Relaxed structures from a DFT study of CHC adsorbed on Ru(0001) precovered with 3.9 CO per nm²

They can include metastable forms and reference structures, such as a clean host or a free molecule. Learned potentials proposed many of the starting structures, and made any amorphous part.

A slab (C6HO4Ru64), relaxed in rev-vdW-DF2 with the first 32 atoms held:
75
Lattice="10.8425 0 0 -5.4212 9.3898 0 0 0 22.5" pbc="T T F"
Ru 0 1.565 6
Ru 2.711 1.565 6
Ru 5.421 1.565 6
Ru 8.132 1.565 6
Ru -1.355 3.912 6
Ru 1.355 3.912 6
Ru 4.066 3.912 6
Ru 6.777 3.912 6
Ru -2.711 6.26 6
Ru 0 6.26 6
Ru 2.711 6.26 6
Ru 5.421 6.26 6
Ru -4.066 8.607 6
Ru -1.355 8.607 6
Ru 1.355 8.607 6
Ru 4.066 8.607 6
Ru 1.355 0.783 8.138
Ru 4.066 0.783 8.138
Ru 6.777 0.783 8.138
Ru 9.487 0.783 8.138
Ru 0 3.13 8.138
Ru 2.711 3.13 8.138
Ru 5.421 3.13 8.138
Ru 8.132 3.13 8.138
Ru -1.355 5.477 8.138
Ru 1.355 5.477 8.138
Ru 4.066 5.477 8.138
Ru 6.777 5.477 8.138
Ru -2.711 7.825 8.138
Ru 0 7.825 8.138
Ru 2.711 7.825 8.138
Ru 5.421 7.825 8.138
Ru 4.082 3.903 10.236
Ru 2.708 6.249 10.245
Ru 1.362 8.618 10.232
Ru 2.714 1.544 10.265
Ru 0.024 1.566 10.251
Ru 5.424 1.556 10.274
Ru 8.129 1.563 10.266
Ru -1.351 3.905 10.273
Ru 1.355 3.914 10.274
Ru 6.78 3.901 10.265
Ru 0.008 6.246 10.274
Ru -2.691 6.268 10.251
Ru 5.422 6.254 10.276
Ru -4.071 8.596 10.277
Ru -1.362 8.61 10.265
Ru 4.068 8.601 10.274
Ru 1.368 0.741 12.324
Ru 4.076 0.785 12.318
Ru 6.787 0.782 12.323
Ru 5.428 3.126 12.32
Ru 8.135 3.128 12.314
Ru -0.003 3.174 12.331
Ru -1.317 5.444 12.328
Ru -2.73 7.848 12.324
Ru 2.713 3.075 12.428
Ru 4.156 5.435 12.367
Ru 1.318 5.452 12.403
Ru -0.037 7.845 12.427
Ru 5.377 7.796 12.374
Ru 2.726 7.923 12.364
Ru 9.517 0.826 12.456
Ru 6.824 5.478 12.453
C 2.678 6.237 13.588
C 3.829 6.914 13.956
C 9.548 0.91 14.342
C 2.728 2.922 14.316
C 6.887 5.452 14.34
C -0.203 7.926 14.313
H 4.213 7.137 14.956
O 9.562 0.933 15.5
O 2.734 2.84 15.47
O 6.897 5.444 15.498
O -0.299 7.965 15.465

A slab (C6HO4Ru64), relaxed in rev-vdW-DF2 with the first 32 atoms held:
75
Lattice="10.8425 0 0 -5.4212 9.3898 0 0 0 22.5" pbc="T T F"
Ru 0 1.565 6
Ru 2.711 1.565 6
Ru 5.421 1.565 6
Ru 8.132 1.565 6
Ru -1.355 3.912 6
Ru 1.355 3.912 6
Ru 4.066 3.912 6
Ru 6.777 3.912 6
Ru -2.711 6.26 6
Ru 0 6.26 6
Ru 2.711 6.26 6
Ru 5.421 6.26 6
Ru -4.066 8.607 6
Ru -1.355 8.607 6
Ru 1.355 8.607 6
Ru 4.066 8.607 6
Ru 1.355 0.783 8.138
Ru 4.066 0.783 8.138
Ru 6.777 0.783 8.138
Ru 9.487 0.783 8.138
Ru 0 3.13 8.138
Ru 2.711 3.13 8.138
Ru 5.421 3.13 8.138
Ru 8.132 3.13 8.138
Ru -1.355 5.477 8.138
Ru 1.355 5.477 8.138
Ru 4.066 5.477 8.138
Ru 6.777 5.477 8.138
Ru -2.711 7.825 8.138
Ru 0 7.825 8.138
Ru 2.711 7.825 8.138
Ru 5.421 7.825 8.138
Ru -1.357 3.897 10.248
Ru 0.02 6.242 10.246
Ru 5.436 6.255 10.25
Ru 0.007 1.537 10.251
Ru 2.709 1.563 10.289
Ru 5.423 1.565 10.258
Ru 8.152 1.565 10.256
Ru 1.374 3.922 10.257
Ru 4.068 3.904 10.269
Ru 6.78 3.904 10.276
Ru -2.711 6.258 10.291
Ru 2.703 6.263 10.277
Ru -4.046 8.609 10.259
Ru -1.338 8.604 10.281
Ru 1.384 8.607 10.252
Ru 4.071 8.604 10.256
Ru 1.403 0.786 12.322
Ru 4.055 0.815 12.335
Ru 9.489 0.767 12.315
Ru 2.707 3.129 12.325
Ru 5.424 3.129 12.316
Ru 8.129 3.16 12.321
Ru 6.77 5.438 12.334
Ru 2.757 7.85 12.319
Ru 0.004 7.933 12.348
Ru 6.798 0.789 12.448
Ru 0.006 3.072 12.436
Ru -1.459 5.425 12.354
Ru 1.364 5.461 12.418
Ru 4.049 5.466 12.444
Ru -2.626 7.809 12.401
Ru 5.454 7.842 12.431
C -0.012 6.294 13.572
C -1.188 6.958 13.938
C 6.86 0.844 14.337
C -0.063 2.938 14.322
C 3.931 5.313 14.328
C 5.631 8.082 14.298
H -1.539 7.161 14.956
O 5.735 8.217 15.445
O 6.894 0.866 15.494
O -0.111 2.866 15.476
O 3.868 5.228 15.481

A slab (C6HO4Ru64), relaxed in rev-vdW-DF2 with the first 32 atoms held:
75
Lattice="10.8425 0 0 -5.4212 9.3898 0 0 0 22.5" pbc="T T F"
Ru 0 1.565 6
Ru 2.711 1.565 6
Ru 5.421 1.565 6
Ru 8.132 1.565 6
Ru -1.355 3.912 6
Ru 1.355 3.912 6
Ru 4.066 3.912 6
Ru 6.777 3.912 6
Ru -2.711 6.26 6
Ru 0 6.26 6
Ru 2.711 6.26 6
Ru 5.421 6.26 6
Ru -4.066 8.607 6
Ru -1.355 8.607 6
Ru 1.355 8.607 6
Ru 4.066 8.607 6
Ru 1.355 0.783 8.138
Ru 4.066 0.783 8.138
Ru 6.777 0.783 8.138
Ru 9.487 0.783 8.138
Ru 0 3.13 8.138
Ru 2.711 3.13 8.138
Ru 5.421 3.13 8.138
Ru 8.132 3.13 8.138
Ru -1.355 5.477 8.138
Ru 1.355 5.477 8.138
Ru 4.066 5.477 8.138
Ru 6.777 5.477 8.138
Ru -2.711 7.825 8.138
Ru 0 7.825 8.138
Ru 2.711 7.825 8.138
Ru 5.421 7.825 8.138
Ru 0.018 6.243 10.244
Ru 0.005 1.539 10.259
Ru 2.714 1.555 10.284
Ru 5.424 1.567 10.26
Ru 8.145 1.57 10.251
Ru -1.36 3.897 10.25
Ru 1.374 3.922 10.255
Ru 4.069 3.905 10.265
Ru 6.78 3.894 10.27
Ru -2.711 6.255 10.29
Ru 2.701 6.258 10.276
Ru 5.439 6.263 10.251
Ru -4.059 8.606 10.278
Ru -1.342 8.616 10.264
Ru 1.385 8.607 10.252
Ru 4.08 8.601 10.269
Ru 4.074 0.828 12.33
Ru 9.476 0.767 12.314
Ru 2.712 3.132 12.323
Ru 5.423 3.13 12.314
Ru 8.129 3.154 12.322
Ru 6.763 5.43 12.326
Ru -0.009 7.921 12.34
Ru 2.775 7.855 12.313
Ru 1.381 0.798 12.375
Ru 6.79 0.788 12.448
Ru 0.007 3.076 12.428
Ru -1.459 5.43 12.353
Ru 1.368 5.457 12.415
Ru 4.055 5.485 12.449
Ru 5.415 7.818 12.385
Ru -2.629 7.793 12.467
C 0.002 6.287 13.569
C -4.011 8.538 13.8
C -1.169 6.939 13.969
C 6.809 0.797 14.339
C -0.066 2.942 14.316
C 4.03 5.484 14.343
H -1.488 7.127 14.999
O -4.123 8.658 14.984
O 6.813 0.79 15.496
O -0.116 2.872 15.469
O 4.013 5.483 15.499

A slab (C6HO4Ru64), relaxed in rev-vdW-DF2 with the first 32 atoms held:
75
Lattice="10.8425 0 0 -5.4212 9.3898 0 0 0 22.5" pbc="T T F"
Ru 0 1.565 6
Ru 2.711 1.565 6
Ru 5.421 1.565 6
Ru 8.132 1.565 6
Ru -1.355 3.912 6
Ru 1.355 3.912 6
Ru 4.066 3.912 6
Ru 6.777 3.912 6
Ru -2.711 6.26 6
Ru 0 6.26 6
Ru 2.711 6.26 6
Ru 5.421 6.26 6
Ru -4.066 8.607 6
Ru -1.355 8.607 6
Ru 1.355 8.607 6
Ru 4.066 8.607 6
Ru 1.355 0.783 8.138
Ru 4.066 0.783 8.138
Ru 6.777 0.783 8.138
Ru 9.487 0.783 8.138
Ru 0 3.13 8.138
Ru 2.711 3.13 8.138
Ru 5.421 3.13 8.138
Ru 8.132 3.13 8.138
Ru -1.355 5.477 8.138
Ru 1.355 5.477 8.138
Ru 4.066 5.477 8.138
Ru 6.777 5.477 8.138
Ru -2.711 7.825 8.138
Ru 0 7.825 8.138
Ru 2.711 7.825 8.138
Ru 5.421 7.825 8.138
Ru 0.014 6.243 10.242
Ru 0.016 1.551 10.274
Ru 2.713 1.566 10.274
Ru 5.437 1.556 10.259
Ru 8.128 1.569 10.268
Ru -1.357 3.914 10.266
Ru 1.368 3.911 10.268
Ru 4.069 3.913 10.268
Ru 6.788 3.916 10.258
Ru -2.699 6.26 10.284
Ru 2.71 6.253 10.261
Ru 5.418 6.251 10.267
Ru -4.06 8.62 10.258
Ru -1.34 8.629 10.256
Ru 1.362 8.613 10.256
Ru 4.063 8.627 10.255
Ru 4.089 0.818 12.32
Ru 6.789 0.801 12.326
Ru 9.444 0.82 12.32
Ru 2.7 3.116 12.327
Ru 8.136 3.137 12.316
Ru -1.348 5.457 12.323
Ru 1.373 5.469 12.32
Ru 4.026 5.457 12.326
Ru -2.646 7.773 12.349
Ru 1.374 0.812 12.428
Ru 0.007 3.124 12.45
Ru 5.428 3.141 12.44
Ru 6.795 5.541 12.388
Ru -0.017 7.828 12.431
Ru 2.738 7.837 12.435
Ru 5.36 7.758 12.351
C -4.069 8.609 13.596
C -4.065 7.258 13.948
C 0.014 3.145 14.342
C 5.482 3.248 14.327
C -0.249 7.845 14.309
C 2.939 7.863 14.317
H 6.779 6.829 14.956
O 0.021 3.159 15.5
O 5.514 3.331 15.482
O -0.395 7.858 15.458
O 3.066 7.877 15.468

A slab (C6HO4Ru64), relaxed in rev-vdW-DF2 with the first 32 atoms held:
75
Lattice="10.8425 0 0 -5.4212 9.3898 0 0 0 22.5" pbc="T T F"
Ru 0 1.565 6
Ru 2.711 1.565 6
Ru 5.421 1.565 6
Ru 8.132 1.565 6
Ru -1.355 3.912 6
Ru 1.355 3.912 6
Ru 4.066 3.912 6
Ru 6.777 3.912 6
Ru -2.711 6.26 6
Ru 0 6.26 6
Ru 2.711 6.26 6
Ru 5.421 6.26 6
Ru -4.066 8.607 6
Ru -1.355 8.607 6
Ru 1.355 8.607 6
Ru 4.066 8.607 6
Ru 1.355 0.783 8.138
Ru 4.066 0.783 8.138
Ru 6.777 0.783 8.138
Ru 9.487 0.783 8.138
Ru 0 3.13 8.138
Ru 2.711 3.13 8.138
Ru 5.421 3.13 8.138
Ru 8.132 3.13 8.138
Ru -1.355 5.477 8.138
Ru 1.355 5.477 8.138
Ru 4.066 5.477 8.138
Ru 6.777 5.477 8.138
Ru -2.711 7.825 8.138
Ru 0 7.825 8.138
Ru 2.711 7.825 8.138
Ru 5.421 7.825 8.138
Ru 2.701 6.235 10.248
Ru 5.443 6.265 10.24
Ru 0.003 1.553 10.262
Ru 2.708 1.563 10.269
Ru 5.412 1.569 10.28
Ru 8.139 1.567 10.275
Ru -1.349 3.914 10.266
Ru 1.367 3.909 10.252
Ru 4.069 3.897 10.257
Ru 6.784 3.909 10.265
Ru -2.698 6.252 10.264
Ru 0.005 6.251 10.272
Ru -4.061 8.607 10.265
Ru -1.329 8.604 10.261
Ru 1.348 8.594 10.257
Ru 4.075 8.599 10.28
Ru 1.359 0.774 12.314
Ru 2.693 3.13 12.317
Ru 8.137 3.182 12.326
Ru 1.347 5.438 12.32
Ru -1.347 5.487 12.327
Ru 6.792 5.454 12.312
Ru 2.798 7.785 12.342
Ru 5.446 7.835 12.32
Ru 9.442 0.738 12.377
Ru 4.025 0.794 12.388
Ru 6.801 0.857 12.447
Ru 0 3.119 12.443
Ru 5.439 3.156 12.371
Ru 4.076 5.474 12.428
Ru -2.691 7.826 12.445
Ru -0.006 7.783 12.42
C 1.376 8.479 13.638
C 5.353 1.652 13.819
C 2.513 9.19 13.992
C -0.067 2.996 14.328
C 4.106 5.434 14.321
C -2.717 7.831 14.339
H 8.323 0.026 14.989
O 5.259 1.674 15.007
O -0.122 2.911 15.482
O 4.119 5.42 15.478
O -2.739 7.834 15.495
